Relaxed structures: I-42d AgAlS2(101) on Fm-3m CaF2(111)

3 cells of AgAlS2(101) on 8 of CaF2(111), with [11-1] along [1-21]; the film is strained by +4.0% and −2.5% in the plane and −0.3% along its normal. The learned potential PET-MAD placed the film on the substrate, for up to three pairs of terminations. DFT then relaxed up to 6 Å on each side of the interface, with the rest of the substrate held and the rest of the film rigid, and the same atoms of each slab alone.

The interface (24 Ag, 24 Al, 48 Ca, 96 F and 48 S atoms), relaxed in r2SCAN+rVV10:
240
Lattice="0 6.6465 0 -15.3495 0 0 0 0 51.2" pbc="T T F"
F -15.345 0.002 6.722
F -11.508 0.002 6.722
F -7.67 0.002 6.722
F -3.833 0.002 6.722
F -13.427 3.325 6.722
F -9.589 3.325 6.722
F -5.752 3.325 6.722
F -1.914 3.325 6.722
Ca -13.429 1.106 7.531
Ca -9.591 1.106 7.531
Ca -5.754 1.106 7.531
Ca -1.917 1.106 7.531
Ca -15.347 4.429 7.531
Ca -11.51 4.429 7.531
Ca -7.673 4.429 7.531
Ca -3.835 4.429 7.531
F -15.345 2.216 8.322
F -11.508 2.216 8.322
F -7.67 2.216 8.322
F -3.833 2.216 8.322
F -13.426 5.539 8.322
F -9.589 5.539 8.322
F -5.752 5.539 8.322
F -1.914 5.539 8.322
F -13.43 1.107 9.864
F -9.593 1.107 9.864
F -5.756 1.107 9.864
F -1.918 1.107 9.864
F -11.512 4.431 9.864
F -7.674 4.431 9.864
F -3.837 4.431 9.864
F 0 4.431 9.864
Ca -11.516 2.215 10.648
Ca -7.678 2.215 10.648
Ca -3.841 2.215 10.648
Ca -0.004 2.215 10.648
Ca -13.434 5.538 10.648
Ca -9.597 5.538 10.648
Ca -5.76 5.538 10.648
Ca -1.922 5.538 10.648
F -13.431 3.322 11.436
F -9.593 3.322 11.436
F -5.756 3.322 11.436
F -1.919 3.322 11.436
F -11.512 6.645 11.436
F -7.675 6.645 11.436
F -3.837 6.645 11.436
F 0 6.645 11.436
F -11.512 2.216 13.008
F -7.675 2.216 13.008
F -3.837 2.216 13.008
F 0 2.216 13.008
F -13.431 5.539 13.008
F -9.593 5.539 13.008
F -5.756 5.539 13.008
F -1.919 5.539 13.008
Ca -11.512 0 13.791
Ca -7.675 0 13.791
Ca -3.837 0 13.791
Ca 0 0 13.791
Ca -13.431 3.323 13.791
Ca -9.593 3.323 13.791
Ca -5.756 3.323 13.791
Ca -1.919 3.323 13.791
F -13.431 1.108 14.574
F -9.593 1.108 14.574
F -5.756 1.108 14.574
F -1.919 1.108 14.574
F -11.512 4.431 14.574
F -7.675 4.431 14.574
F -3.837 4.431 14.574
F 0 4.431 14.574
F -11.512 0 16.141
F -7.675 0 16.141
F -3.837 0 16.141
F 0 0 16.141
F -13.431 3.323 16.141
F -9.593 3.323 16.141
F -5.756 3.323 16.141
F -1.919 3.323 16.141
Ca -13.431 1.108 16.924
Ca -9.593 1.108 16.924
Ca -5.756 1.108 16.924
Ca -1.919 1.108 16.924
Ca -11.512 4.431 16.924
Ca -7.675 4.431 16.924
Ca -3.837 4.431 16.924
Ca 0 4.431 16.924
F -11.512 2.216 17.707
F -7.675 2.216 17.707
F -3.837 2.216 17.707
F 0 2.216 17.707
F -13.431 5.539 17.707
F -9.593 5.539 17.707
F -5.756 5.539 17.707
F -1.919 5.539 17.707
F -3.84 4.447 19.248
F -13.413 1.089 19.254
F -9.616 1.094 19.263
F -5.756 1.148 19.281
F -1.942 1.137 19.283
F -11.507 4.425 19.303
F -7.662 4.431 19.259
F -0.037 4.411 19.251
Ca -0.043 2.194 20.037
Ca -13.401 5.507 20.027
Ca -5.787 5.598 20.029
Ca -1.927 5.564 20.038
Ca -7.671 2.196 20.056
Ca -3.835 2.248 20.067
Ca -9.614 5.523 20.055
Ca -11.508 2.247 20.155
F -15.283 6.596 20.743
F -3.864 0.004 20.787
F -13.566 3.236 20.787
F -9.482 3.25 20.832
F -5.709 3.433 20.832
F -7.745 6.624 20.818
F -11.54 0.076 20.916
F -1.982 3.423 20.899
F -9.695 5.373 22.328
F -0.305 2.048 22.403
F -7.402 2.094 22.431
F -11.552 3.014 22.445
F -13.303 5.308 22.354
F -1.907 5.829 22.394
F -3.803 2.119 22.479
F -5.831 5.889 22.452
Ca -15.144 6.508 23.019
Ca -13.662 3.175 23.134
Ca -5.773 3.557 23.078
Ca -3.852 6.634 23.135
F -9.823 1.106 23.222
Ca -9.463 3.271 23.23
Ca -1.984 3.456 23.232
Ca -11.522 6.416 23.232
Ca -7.91 6.63 23.182
F -13.288 1.041 23.42
F -3.873 4.486 23.594
F -0.106 4.411 23.654
F -7.667 4.487 23.699
F -10.574 4.794 24.774
F -0.332 0.788 24.923
F -5.376 2.299 24.887
S -8.205 1.816 25.695
S -13.316 4.132 25.789
S -3.058 6.47 25.812
Al -6.247 2.72 26.339
Al -11.351 4.992 26.35
S -11.534 0.594 26.446
Al -1.187 0.867 26.413
S -6.336 4.99 26.45
S -1.459 3.099 26.532
Al -9.768 1.727 27.309
Al -14.964 4.175 27.328
Al -4.656 6.208 27.37
S -10.237 3.879 27.906
S -0.044 6.326 27.919
S -5.258 1.658 28.011
Ag -8.017 5.113 28.331
Ag -13.146 0.841 28.391
Ag -3.079 2.894 28.466
S -8.976 0.746 29.176
S -14.119 3.119 29.152
S -3.818 5.241 29.217
Ag -11.921 4.172 29.854
Ag -1.685 6.387 29.88
Ag -6.918 1.953 29.963
S -7.108 4.372 30.635
S -12.224 6.582 30.626
S -1.982 2.136 30.651
Al -10.226 0.915 31.059
Al -15.343 3.13 31.059
Al -5.11 5.346 31.059
S -5.345 0.867 31.676
S -10.461 3.083 31.676
S -0.228 5.298 31.676
Al -3.529 2.089 32.295
Al -8.646 4.304 32.295
Al -13.762 6.52 32.295
S -14.292 2.027 32.716
S -4.059 4.243 32.716
S -9.175 6.458 32.716
Ag -7.098 1.056 33.518
Ag -12.214 3.271 33.518
Ag -1.981 5.487 33.518
S -2.628 1.223 34.172
S -7.744 3.439 34.172
S -12.861 5.654 34.172
Ag -10.645 0.114 34.78
Ag -0.412 2.33 34.78
Ag -5.529 4.545 34.78
S -5.883 0.276 35.634
S -10.999 2.491 35.634
S -0.766 4.707 35.634
Al -3.904 1.31 36.032
Al -9.021 3.526 36.032
Al -14.137 5.741 36.032
S -14.372 1.263 36.649
S -4.139 3.478 36.649
S -9.255 5.694 36.649
Al -7.44 0.269 37.268
Al -12.556 2.484 37.268
Al -2.323 4.7 37.268
S -2.853 0.207 37.689
S -7.969 2.423 37.689
S -13.086 4.638 37.689
Ag -0.775 1.451 38.491
Ag -5.892 3.667 38.491
Ag -11.008 5.882 38.491
S -11.655 1.619 39.145
S -1.422 3.834 39.145
S -6.538 6.05 39.145
Ag -4.335 0.515 39.754
Ag -9.452 2.731 39.754
Ag -14.568 4.946 39.754
S -14.932 0.656 40.617
S -4.699 2.872 40.617
S -9.815 5.087 40.617
Al -12.941 1.664 40.998
Al -2.708 3.88 40.998
Al -7.825 6.095 40.998
S -8.037 1.626 41.591
S -13.153 3.842 41.591
S -2.92 6.057 41.591
Al -1.085 0.573 42.35
Al -6.202 2.788 42.35
Al -11.318 5.004 42.35
S -11.766 0.599 42.624
S -1.533 2.814 42.624
S -6.65 5.03 42.624
Ag -4.772 0.101 43.08
Ag -9.889 2.317 43.08
Ag -15.005 4.532 43.08
Ag -13.746 0.374 43.893
Ag -3.513 2.589 43.893
Ag -8.629 4.805 43.893
S -5.732 1.991 44.361
S -10.848 4.206 44.361
S -0.616 6.422 44.361

The strained slab of I-42d AgAlS2(101) alone (24 Ag, 24 Al and 48 S atoms), relaxed in r2SCAN+rVV10:
96
Lattice="0 6.6465 0 -15.3495 0 0 0 0 32" pbc="T T F"
S -8.231 1.903 6.681
S -13.348 4.119 6.681
S -3.114 6.335 6.681
S -11.621 0.732 7.419
S -1.388 2.947 7.419
S -6.505 5.162 7.419
Al -1.535 0.764 7.689
Al -6.651 2.979 7.689
Al -11.768 5.195 7.689
Al -9.812 1.826 8.229
Al -14.929 4.042 8.229
Al -4.696 6.258 8.229
S -5.149 1.805 8.807
S -10.266 4.021 8.807
S -0.033 6.236 8.807
Ag -13.199 0.811 9.377
Ag -2.966 3.026 9.377
Ag -8.082 5.241 9.377
S -8.995 0.892 10.136
S -14.112 3.107 10.136
S -3.879 5.323 10.136
Ag -6.791 1.986 10.751
Ag -11.908 4.202 10.751
Ag -1.675 6.418 10.751
S -2.004 2.163 11.598
S -7.12 4.378 11.598
S -12.237 6.594 11.599
Al -10.254 0.959 12.006
Al -0.021 3.174 12.006
Al -5.137 5.39 12.006
S -5.372 0.911 12.623
S -10.488 3.127 12.623
S -0.255 5.342 12.623
Al -3.557 2.133 13.242
Al -8.673 4.348 13.242
Al -13.79 6.564 13.242
S -14.319 2.071 13.663
S -4.086 4.287 13.663
S -9.203 6.502 13.663
Ag -7.125 1.1 14.465
Ag -12.241 3.315 14.465
Ag -2.008 5.531 14.465
S -2.655 1.267 15.118
S -7.771 3.483 15.118
S -12.888 5.698 15.118
Ag -10.672 0.158 15.727
Ag -0.439 2.374 15.727
Ag -5.556 4.589 15.727
S -5.91 0.319 16.581
S -11.026 2.535 16.581
S -0.793 4.75 16.581
Al -3.931 1.354 16.979
Al -9.048 3.57 16.979
Al -14.164 5.785 16.979
S -14.399 1.306 17.596
S -4.166 3.522 17.596
S -9.282 5.737 17.596
Al -7.467 0.313 18.215
Al -12.584 2.528 18.215
Al -2.351 4.744 18.215
S -2.88 0.251 18.636
S -7.997 2.467 18.636
S -13.113 4.682 18.636
Ag -0.802 1.495 19.438
Ag -5.919 3.711 19.438
Ag -11.035 5.926 19.438
S -11.682 1.663 20.092
S -1.449 3.878 20.092
S -6.565 6.094 20.092
Ag -4.363 0.559 20.701
Ag -9.479 2.775 20.701
Ag -14.596 4.99 20.701
S -14.959 0.7 21.564
S -4.726 2.916 21.564
S -9.843 5.131 21.564
Al -12.968 1.708 21.945
Al -2.735 3.923 21.945
Al -7.852 6.139 21.945
S -8.064 1.67 22.538
S -13.18 3.886 22.538
S -2.947 6.101 22.538
Al -1.113 0.617 23.297
Al -6.229 2.832 23.297
Al -11.345 5.048 23.297
S -11.793 0.643 23.571
S -1.56 2.858 23.571
S -6.677 5.074 23.571
Ag -4.8 0.145 24.027
Ag -9.916 2.361 24.027
Ag -15.033 4.576 24.027
Ag -13.773 0.418 24.84
Ag -3.54 2.633 24.84
Ag -8.656 4.849 24.84
S -5.759 2.034 25.308
S -10.876 4.25 25.308
S -0.643 6.465 25.308

The interface (24 Ag, 24 Al, 48 Ca, 96 F and 48 S atoms), relaxed in r2SCAN+rVV10:
240
Lattice="0 6.6465 0 -15.3495 0 0 0 0 51.2" pbc="T T F"
F -15.345 0.002 6.571
F -11.508 0.002 6.571
F -7.67 0.002 6.571
F -3.833 0.002 6.571
F -13.427 3.325 6.571
F -9.589 3.325 6.571
F -5.752 3.325 6.571
F -1.914 3.325 6.571
Ca -13.429 1.106 7.38
Ca -9.591 1.106 7.38
Ca -5.754 1.106 7.38
Ca -1.917 1.106 7.38
Ca -15.347 4.429 7.38
Ca -11.51 4.429 7.38
Ca -7.673 4.429 7.38
Ca -3.835 4.429 7.38
F -15.345 2.216 8.171
F -11.508 2.216 8.171
F -7.67 2.216 8.171
F -3.833 2.216 8.171
F -13.426 5.539 8.171
F -9.589 5.539 8.171
F -5.752 5.539 8.171
F -1.914 5.539 8.171
F -13.43 1.107 9.713
F -9.593 1.107 9.713
F -5.756 1.107 9.713
F -1.918 1.107 9.713
F -11.512 4.431 9.713
F -7.674 4.431 9.713
F -3.837 4.431 9.713
F 0 4.431 9.713
Ca -11.516 2.215 10.497
Ca -7.678 2.215 10.497
Ca -3.841 2.215 10.497
Ca -0.004 2.215 10.497
Ca -13.434 5.538 10.497
Ca -9.597 5.538 10.497
Ca -5.76 5.538 10.497
Ca -1.922 5.538 10.497
F -13.431 3.322 11.285
F -9.593 3.322 11.285
F -5.756 3.322 11.285
F -1.919 3.322 11.285
F -11.512 6.645 11.285
F -7.675 6.645 11.285
F -3.837 6.645 11.285
F 0 6.645 11.285
F -11.512 2.216 12.857
F -7.675 2.216 12.857
F -3.837 2.216 12.857
F 0 2.216 12.857
F -13.431 5.539 12.857
F -9.593 5.539 12.857
F -5.756 5.539 12.857
F -1.919 5.539 12.857
Ca -11.512 0 13.64
Ca -7.675 0 13.64
Ca -3.837 0 13.64
Ca 0 0 13.64
Ca -13.431 3.323 13.64
Ca -9.593 3.323 13.64
Ca -5.756 3.323 13.64
Ca -1.919 3.323 13.64
F -13.431 1.108 14.423
F -9.593 1.108 14.423
F -5.756 1.108 14.423
F -1.919 1.108 14.423
F -11.512 4.431 14.423
F -7.675 4.431 14.423
F -3.837 4.431 14.423
F 0 4.431 14.423
F -11.512 0 15.99
F -7.675 0 15.99
F -3.837 0 15.99
F 0 0 15.99
F -13.431 3.323 15.99
F -9.593 3.323 15.99
F -5.756 3.323 15.99
F -1.919 3.323 15.99
Ca -13.431 1.108 16.773
Ca -9.593 1.108 16.773
Ca -5.756 1.108 16.773
Ca -1.919 1.108 16.773
Ca -11.512 4.431 16.773
Ca -7.675 4.431 16.773
Ca -3.837 4.431 16.773
Ca 0 4.431 16.773
F -11.512 2.216 17.556
F -7.675 2.216 17.556
F -3.837 2.216 17.556
F 0 2.216 17.556
F -13.431 5.539 17.556
F -9.593 5.539 17.556
F -5.756 5.539 17.556
F -1.919 5.539 17.556
F -13.43 1.113 19.122
F -9.595 1.103 19.122
F -5.758 1.104 19.122
F -1.915 1.106 19.122
F -15.343 4.422 19.123
F -11.51 4.433 19.13
F -7.686 4.427 19.12
F -3.834 4.431 19.115
Ca -15.346 2.208 19.901
Ca -11.518 2.21 19.899
Ca -7.659 2.212 19.899
Ca -3.852 2.221 19.9
Ca -13.424 5.544 19.918
Ca -9.607 5.542 19.898
Ca -5.756 5.526 19.894
Ca -1.91 5.537 19.882
F -11.527 0.028 20.709
F -3.834 0 20.669
F -13.418 3.339 20.705
F -9.588 3.29 20.687
F -5.762 3.341 20.684
F -1.931 3.313 20.68
F -15.335 6.624 20.687
F -7.678 6.629 20.68
F -15.326 2.185 22.202
F -7.585 2.182 22.24
F -3.92 2.22 22.236
F -9.663 5.521 22.201
F -5.735 5.532 22.239
F -1.909 5.539 22.204
F -11.542 2.224 22.282
F -13.39 5.559 22.291
Ca -13.431 3.323 23.033
Ca -9.587 3.294 22.967
Ca -1.917 3.332 22.981
Ca -7.663 6.61 22.98
Ca -3.807 6.644 22.972
Ca -0.036 6.622 23.03
Ca -11.502 0.027 23.087
Ca -5.759 3.339 23.093
F -9.5 1.081 23.707
F -1.966 1.177 23.695
F -15.323 4.348 23.739
F -7.783 4.439 23.691
F -3.776 4.456 23.805
F -13.56 1.136 23.923
F -5.716 0.975 23.989
F -11.455 4.479 23.953
S -11.223 1.747 26.019
S -6.003 4.044 26.038
S -0.885 6.138 26.029
Ag -14.986 1.52 26.145
Ag -5.152 6.278 26.115
Ag -10.269 3.925 26.24
Ag -9.062 1.32 27.109
Ag -3.902 3.585 27.169
Ag -14.13 5.627 27.202
S -3.861 0.973 27.653
S -14.1 3.111 27.689
S -9.004 5.376 27.654
Al -12.135 1.969 28.015
Al -7.027 4.22 27.975
Al -1.896 6.455 27.963
S -7.287 2.057 28.665
S -2.167 4.314 28.733
S -12.404 6.47 28.741
Al -5.454 0.839 29.267
Al -0.366 3.049 29.288
Al -10.577 5.245 29.295
S -0.932 0.915 29.699
S -11.133 3.102 29.714
S -6.051 5.351 29.69
Ag -9.044 1.898 30.495
Ag -3.988 4.133 30.508
Ag -14.227 6.35 30.522
S -4.614 1.742 31.163
S -14.848 3.957 31.163
S -9.731 6.173 31.163
Ag -2.399 0.635 31.771
Ag -12.632 2.851 31.771
Ag -7.516 5.066 31.771
S -12.986 0.474 32.625
S -7.869 2.689 32.625
S -2.753 4.905 32.625
Al -5.891 1.655 33.024
Al -0.774 3.87 33.024
Al -11.007 6.085 33.024
S -1.009 1.702 33.641
S -11.242 3.918 33.641
S -6.125 6.133 33.641
Al -14.543 0.48 34.26
Al -9.427 2.696 34.26
Al -4.31 4.912 34.26
S -9.956 0.542 34.681
S -4.84 2.758 34.681
S -15.073 4.973 34.681
Ag -2.762 1.514 35.483
Ag -12.995 3.729 35.483
Ag -7.879 5.944 35.483
S -13.642 1.346 36.136
S -8.525 3.562 36.136
S -3.409 5.777 36.136
Ag -11.426 0.24 36.745
Ag -6.309 2.455 36.745
Ag -1.193 4.671 36.745
S -6.663 0.078 37.598
S -1.547 2.294 37.598
S -11.78 4.509 37.598
Al -14.918 1.259 37.997
Al -9.801 3.475 37.997
Al -4.685 5.69 37.997
S -10.036 1.307 38.614
S -4.919 3.522 38.614
S -15.152 5.738 38.614
Al -8.221 0.085 39.233
Al -3.104 2.301 39.233
Al -13.337 4.516 39.233
S -3.634 0.147 39.654
S -13.867 2.362 39.654
S -8.75 4.578 39.654
Ag -11.808 1.126 40.484
Ag -6.691 3.341 40.484
Ag -1.575 5.557 40.484
S -7.35 0.967 41.113
S -2.233 3.183 41.113
S -12.466 5.398 41.113
Ag -5.046 0.094 41.779
Ag -15.279 2.31 41.779
Ag -10.162 4.525 41.779
S -10.536 2.083 42.477
S -5.419 4.298 42.477
S -0.303 6.514 42.477
Al -8.591 0.93 43.028
Al -3.475 3.146 43.028
Al -13.708 5.362 43.028
Al -12.442 1.769 43.552
Al -7.326 3.984 43.552
Al -2.209 6.2 43.552
S -3.812 1.048 43.781
S -14.045 3.263 43.781
S -8.929 5.479 43.781
S -7.565 2.107 44.592
S -2.449 4.323 44.592
S -12.682 6.538 44.592

The strained slab of I-42d AgAlS2(101) alone (24 Ag, 24 Al and 48 S atoms), relaxed in r2SCAN+rVV10:
96
Lattice="0 6.6465 0 -15.3495 0 0 0 0 32" pbc="T T F"
S -11.196 1.767 6.68
S -6.079 3.983 6.68
S -0.963 6.198 6.68
Ag -15.212 1.579 7.099
Ag -10.096 3.795 7.099
Ag -4.979 6.011 7.099
Ag -9.089 1.226 7.89
Ag -3.973 3.441 7.89
Ag -14.206 5.657 7.89
S -3.845 0.926 8.451
S -14.078 3.142 8.451
S -8.961 5.357 8.451
Al -12.102 1.962 8.692
Al -6.985 4.178 8.692
Al -1.869 6.393 8.692
S -7.28 2.023 9.406
S -2.163 4.239 9.406
S -12.396 6.455 9.406
Al -5.473 0.793 10.04
Al -0.356 3.009 10.04
Al -10.589 5.224 10.04
S -0.912 0.862 10.441
S -11.145 3.077 10.441
S -6.028 5.293 10.441
Ag -9.049 1.886 11.231
Ag -3.933 4.101 11.231
Ag -14.165 6.317 11.231
S -4.616 1.72 11.902
S -14.849 3.936 11.902
S -9.732 6.152 11.902
Ag -2.401 0.614 12.511
Ag -12.633 2.83 12.511
Ag -7.517 5.045 12.511
S -12.987 0.453 13.365
S -7.871 2.668 13.365
S -2.754 4.884 13.365
Al -5.892 1.633 13.763
Al -0.776 3.849 13.763
Al -11.009 6.064 13.763
S -1.01 1.681 14.38
S -11.243 3.897 14.38
S -6.127 6.112 14.38
Al -14.545 0.459 14.999
Al -9.428 2.675 14.999
Al -4.312 4.89 14.999
S -9.958 0.521 15.42
S -4.841 2.737 15.42
S -15.074 4.952 15.42
Ag -2.764 1.492 16.222
Ag -12.997 3.708 16.222
Ag -7.88 5.923 16.222
S -13.643 1.325 16.876
S -8.527 3.54 16.876
S -3.41 5.756 16.876
Ag -11.428 0.219 17.484
Ag -6.311 2.434 17.484
Ag -1.194 4.65 17.484
S -6.665 0.057 18.338
S -1.548 2.273 18.338
S -11.781 4.488 18.338
Al -14.919 1.238 18.737
Al -9.803 3.454 18.737
Al -4.686 5.669 18.737
S -10.037 1.286 19.353
S -4.921 3.501 19.353
S -15.154 5.717 19.353
Al -8.222 0.064 19.973
Al -3.106 2.28 19.973
Al -13.339 4.495 19.973
S -3.635 0.126 20.393
S -13.868 2.341 20.393
S -8.752 4.557 20.393
Ag -11.809 1.105 21.223
Ag -6.693 3.32 21.223
Ag -1.576 5.536 21.223
S -7.351 0.946 21.852
S -2.235 3.162 21.852
S -12.468 5.377 21.852
Ag -5.047 0.073 22.518
Ag -15.28 2.288 22.518
Ag -10.164 4.504 22.518
S -10.537 2.062 23.216
S -5.421 4.277 23.216
S -0.304 6.493 23.216
Al -8.593 0.909 23.768
Al -3.476 3.125 23.768
Al -13.709 5.34 23.768
Al -12.444 1.748 24.292
Al -7.327 3.963 24.292
Al -2.211 6.179 24.292
S -3.814 1.026 24.521
S -14.047 3.242 24.521
S -8.93 5.457 24.521
S -7.567 2.086 25.331
S -2.45 4.301 25.331
S -12.683 6.517 25.331
